Relaxed structures from a DFT study of gaseous Sn(OMe)2; name: dimethoxotin

They can include metastable forms and fragments. An ion may have rearranged or come apart. Learned potentials proposed many of the starting structures.

The neutral form of Sn(OMe)2 (2 C, 6 H, 2 O and 1 Sn atoms, singlet), relaxed in ωB97X-D3(BJ):
11
pbc="F F F"
Sn -0.906 -1.093 -1.097
C 0.361 1.635 -1.502
O -0.368 0.543 -2.03
H 0.631 1.483 -0.453
H -0.24 2.548 -1.582
H 1.277 1.778 -2.085
C -0.156 -1.409 1.783
O -0.103 -0.585 0.642
H -0.685 -2.358 1.605
H 0.858 -1.653 2.12
H -0.67 -0.89 2.6

The cation of Sn(OMe)2 (2 C, 6 H, 2 O and 1 Sn atoms, charge +1, doublet), relaxed in ωB97X-D3(BJ):
11
pbc="F F F"
Sn -1.006 -1.132 -1.589
C 0.237 1.617 -1.474
O -0.43 0.644 -2.146
H 0.229 0.357 0.278
H -0.344 2.498 -1.216
H 1.3 1.699 -1.681
C 0.015 -1.166 1.646
O -0.134 -0.553 0.333
H -0.423 -2.16 1.582
H 1.075 -1.237 1.886
H -0.519 -0.566 2.381

The anion of Sn(OMe)2 (2 C, 6 H, 2 O and 1 Sn atoms, charge -1, doublet), relaxed in ωB97X-D3(BJ):
11
pbc="F F F"
Sn -1.891 0.692 -0.787
C 1.075 1.09 -0.973
O -0.08 1.628 -0.416
H 1.967 1.587 -0.554
H 1.116 1.219 -2.07
H 1.18 0.009 -0.78
C -0.66 -1.242 1.145
O -1.218 -1.153 -0.126
H -0.217 -2.241 1.297
H 0.136 -0.498 1.316
H -1.407 -1.093 1.947
